Relaxed structures: Fm-3m ZrO2(110) on F-43m InAs(110)

4 cells of ZrO2(110) on 3 of InAs(110), with [1-10] along [1-1-2]; the film is strained by +3.8% and +3.8% in the plane and −2.7% along its normal. The learned potential PET-MAD placed the film on the substrate, for up to three pairs of terminations. DFT then relaxed up to 6 Å on each side of the interface, with the rest of the substrate held and the rest of the film rigid, and the same atoms of each slab alone.

The interface (33 As, 33 In, 88 O and 44 Zr atoms), relaxed in r2SCAN+rVV10:
198
Lattice="4.3047 6.0877 0 -8.6093 6.0877 0 0 0 56" pbc="T T F"
As -2.147 1.722 6.947
As -6.452 7.81 6.947
As -2.147 7.81 6.947
In 0.003 0.433 7.679
In -4.302 6.521 7.679
In 0.003 6.521 7.679
In -2.143 3.034 9.258
In -6.447 9.122 9.258
In -2.143 9.122 9.258
As -4.296 4.554 9.381
As 0.009 4.554 9.381
As -4.296 10.642 9.381
In 0.003 0.021 11.533
As -2.148 1.553 11.474
In -4.301 6.109 11.533
In 0.003 6.109 11.533
As -6.453 7.641 11.474
As -2.148 7.641 11.474
In -2.152 3.044 13.65
In 2.152 3.044 13.65
As -4.305 4.566 13.65
As 0 4.566 13.65
In -2.152 9.132 13.65
As -4.305 10.653 13.65
In 0 0 15.803
As -2.152 1.522 15.803
In -4.305 6.088 15.803
In 0 6.088 15.803
As -6.457 7.61 15.803
As -2.152 7.61 15.803
In -2.152 3.044 17.955
In 2.152 3.044 17.955
As -4.305 4.566 17.955
As 0 4.566 17.955
In -2.152 9.132 17.955
As -4.305 10.653 17.955
In 0 0 20.107
As -2.152 1.522 20.107
In -4.305 6.088 20.107
In 0 6.088 20.107
As -6.457 7.61 20.107
As -2.152 7.61 20.107
In -2.152 3.044 22.26
In 2.152 3.044 22.26
As -4.305 4.566 22.26
As 0 4.566 22.26
In -2.152 9.132 22.26
As -4.305 10.653 22.26
As -2.162 1.544 24.403
In 0.002 6.103 24.366
In 4.285 6.094 24.362
As -6.461 7.572 24.41
In -4.264 6.093 24.458
As -2.113 7.663 24.467
As -4.332 10.476 26.343
As -0.014 4.465 26.459
In -2.233 3.023 26.592
In -6.496 9.01 26.624
In -2.024 9.258 26.614
As -4.234 4.75 26.756
In 0.095 6.391 28.152
In 4.163 6.027 28.318
As -2.094 1.645 28.803
In -4.276 6.563 28.839
As -6.683 7.572 28.832
As -1.978 7.827 28.845
O -4.622 10.666 29.796
O -3.904 6.211 30.963
O 1.133 3.858 31.288
O -1.262 5.52 31.385
O -5.202 3.746 31.478
Zr -0.822 7.728 31.48
Zr -5.417 10.597 31.494
O -0.569 0.606 31.612
Zr 1.192 1.767 31.57
O -3.138 2.232 31.55
Zr -3.179 4.412 31.609
O -5.42 8.486 31.719
Zr 0.018 4.688 32.831
Zr -4.235 7.306 32.814
O -2.325 8.179 32.817
O -6.474 6.499 32.887
O -4.025 10.261 33.028
Zr -1.816 1.413 33.093
O -1.952 3.767 33.143
O 2.098 5.373 33.247
O 0.007 6.823 33.153
Zr -1.93 10.409 33.211
O 0.186 2.435 33.271
O -4.08 5.243 33.313
O -4.834 7.829 34.72
O -0.751 9.506 34.758
O -0.584 0.515 34.871
O -2.776 2.02 34.914
O -0.507 4.947 34.882
Zr -7.153 7.461 34.941
Zr -5.04 10.59 34.904
Zr -2.796 4.43 34.968
O -7.062 5.102 34.988
Zr -0.703 7.374 35.016
O 1.845 3.372 35.103
O -2.545 6.459 35.055
Zr -1.82 1.341 36.654
O 0.321 2.11 36.655
O -1.808 3.615 36.654
Zr -6.124 4.385 36.654
Zr 0.333 4.385 36.654
O -3.984 5.154 36.655
O 2.473 5.154 36.655
O -6.112 6.659 36.654
O 0.345 6.659 36.654
Zr -3.972 7.428 36.654
O -1.832 8.198 36.655
O -3.96 9.703 36.654
O -0.731 0.571 38.402
O -2.908 2.11 38.402
O -5.036 3.615 38.402
O 1.421 3.615 38.402
Zr -2.896 4.385 38.402
O -7.212 5.154 38.402
O -0.755 5.154 38.402
O -2.884 6.659 38.402
Zr -7.201 7.428 38.402
Zr -0.744 7.428 38.402
O -5.06 8.198 38.402
Zr -5.048 10.472 38.402
Zr -1.82 1.341 40.149
O 0.321 2.11 40.15
O -1.808 3.615 40.15
Zr -6.124 4.385 40.149
Zr 0.333 4.385 40.149
O -3.984 5.154 40.15
O 2.473 5.154 40.15
O -6.112 6.659 40.15
O 0.345 6.659 40.15
Zr -3.972 7.428 40.149
O -1.832 8.198 40.15
O -3.96 9.703 40.15
O -0.731 0.571 41.897
O -2.908 2.11 41.898
O -5.036 3.615 41.897
O 1.421 3.615 41.897
Zr -2.896 4.385 41.897
O -7.212 5.154 41.898
O -0.755 5.154 41.898
O -2.884 6.659 41.897
Zr -7.201 7.428 41.897
Zr -0.744 7.428 41.897
O -5.06 8.198 41.898
Zr -5.048 10.472 41.897
Zr -1.82 1.341 43.645
O 0.321 2.11 43.645
O -1.808 3.615 43.645
Zr -6.124 4.385 43.645
Zr 0.333 4.385 43.645
O -3.984 5.154 43.645
O 2.473 5.154 43.645
O -6.112 6.659 43.645
O 0.345 6.659 43.645
Zr -3.972 7.428 43.645
O -1.832 8.198 43.645
O -3.96 9.703 43.645
O -0.39 0.332 45.299
O -4.695 3.375 45.299
O 1.762 3.375 45.299
Zr -2.863 4.361 45.266
O -2.543 6.419 45.299
Zr -7.168 7.404 45.266
Zr -0.711 7.404 45.266
Zr -5.016 10.448 45.266
O -2.586 1.889 45.481
O -6.891 4.932 45.481
O -0.434 4.933 45.481
O -4.738 7.976 45.481
O -2.234 3.925 47.219
O -6.539 6.968 47.219
O -0.082 6.968 47.219
O -4.387 10.012 47.219
O -0.147 2.443 47.298
O -4.452 5.487 47.298
O 2.005 5.487 47.298
O -2.3 8.531 47.298
Zr -2.152 1.578 47.547
Zr -6.457 4.622 47.547
Zr 0 4.622 47.547
Zr -4.304 7.666 47.547
Zr 1.014 1.619 48.731
Zr -3.29 4.663 48.731
Zr 3.167 4.663 48.731
Zr -1.138 7.707 48.731
O -3.254 2.365 49.028
O -7.558 5.409 49.028
O -1.101 5.409 49.028
O -5.406 8.452 49.028
O -0.947 0.725 49.063
O -5.251 3.769 49.063
O 1.206 3.769 49.063
O -3.099 6.813 49.063

The strained slab of Fm-3m ZrO2(110) alone (88 O and 44 Zr atoms), relaxed in r2SCAN+rVV10:
132
Lattice="4.3047 6.0877 0 -8.6093 6.0877 0 0 0 32" pbc="T T F"
O 1.709 3.273 7.144
O -4.614 3.489 7.137
O -7.003 4.963 7.11
O -0.5 5.01 7.102
O 1.571 7.978 7.12
O -4.797 8.085 7.115
O -0.351 0.359 7.159
O -2.552 6.36 7.157
Zr -2.564 4.145 7.435
Zr -0.327 7.093 7.438
Zr -6.858 7.187 7.436
Zr -4.61 10.182 7.44
Zr -1.505 1.097 8.634
Zr 0.645 4.116 8.629
Zr -5.773 4.173 8.627
Zr -3.64 7.205 8.633
O -1.397 3.297 8.863
O 2.86 4.846 8.904
O 0.762 6.319 8.941
O -5.68 6.37 8.868
O -1.409 7.935 8.896
O -3.51 9.408 8.934
O 0.695 1.819 8.967
O -3.582 4.903 8.975
O -1.04 0.738 10.677
O -5.306 3.831 10.678
O 1.122 3.808 10.678
O -3.143 6.919 10.675
O -3.22 2.306 10.843
O -7.517 5.373 10.85
O -5.373 8.415 10.847
Zr -2.922 4.335 10.88
O -1.087 5.356 10.852
Zr -7.189 7.435 10.879
Zr -0.771 7.389 10.857
Zr -5.038 10.482 10.859
Zr -1.787 1.31 12.505
O 0.353 2.079 12.506
O -1.775 3.584 12.505
Zr -6.092 4.354 12.505
Zr 0.365 4.354 12.505
O -3.951 5.123 12.506
O 2.506 5.123 12.506
O -6.08 6.628 12.505
O 0.377 6.628 12.505
Zr -3.939 7.398 12.505
O -1.799 8.167 12.506
O -3.927 9.672 12.505
O -0.699 0.54 14.253
O -2.875 2.079 14.253
O -5.003 3.584 14.253
O 1.453 3.584 14.253
Zr -2.863 4.354 14.253
O -7.18 5.123 14.253
O -0.723 5.123 14.253
O -2.851 6.628 14.253
Zr -7.168 7.398 14.253
Zr -0.711 7.398 14.253
O -5.027 8.167 14.253
Zr -5.016 10.442 14.253
Zr -1.787 1.31 16
O 0.353 2.079 16.001
O -1.775 3.584 16
Zr -6.092 4.354 16
Zr 0.365 4.354 16
O -3.951 5.123 16.001
O 2.506 5.123 16.001
O -6.08 6.628 16
O 0.377 6.628 16
Zr -3.939 7.398 16
O -1.799 8.167 16.001
O -3.927 9.672 16
O -0.699 0.54 17.748
O -2.875 2.079 17.748
O -5.003 3.584 17.748
O 1.453 3.584 17.748
Zr -2.863 4.354 17.748
O -7.18 5.123 17.748
O -0.723 5.123 17.748
O -2.851 6.628 17.748
Zr -7.168 7.398 17.748
Zr -0.711 7.398 17.748
O -5.027 8.167 17.748
Zr -5.016 10.442 17.748
Zr -1.787 1.31 19.496
O 0.353 2.079 19.496
O -1.775 3.584 19.496
Zr -6.092 4.354 19.496
Zr 0.365 4.354 19.496
O -3.951 5.123 19.496
O 2.506 5.123 19.496
O -6.08 6.628 19.496
O 0.377 6.628 19.496
Zr -3.939 7.398 19.496
O -1.799 8.167 19.496
O -3.927 9.672 19.496
Zr -2.831 4.33 21.117
Zr -7.135 7.374 21.117
Zr -0.678 7.374 21.117
Zr -4.983 10.418 21.117
O -0.358 0.301 21.15
O -4.662 3.345 21.15
O 1.795 3.345 21.15
O -2.51 6.389 21.15
O -2.553 1.858 21.332
O -6.858 4.902 21.332
O -0.401 4.902 21.332
O -4.706 7.946 21.332
O -0.115 2.412 23.149
O -2.202 3.894 23.07
O -4.419 5.456 23.149
O 2.038 5.456 23.149
O -6.506 6.938 23.07
O -0.05 6.938 23.07
O -2.267 8.5 23.149
O -4.354 9.982 23.07
Zr -2.119 1.547 23.398
Zr -6.424 4.591 23.398
Zr 0.033 4.591 23.398
Zr -4.272 7.635 23.398
Zr 1.047 1.588 24.582
Zr -3.257 4.632 24.582
Zr 3.199 4.632 24.582
Zr -1.105 7.676 24.582
O -0.914 0.694 24.914
O -3.221 2.334 24.879
O -5.219 3.738 24.914
O 1.238 3.738 24.914
O -7.526 5.378 24.879
O -1.069 5.378 24.879
O -3.067 6.782 24.914
O -5.373 8.422 24.879
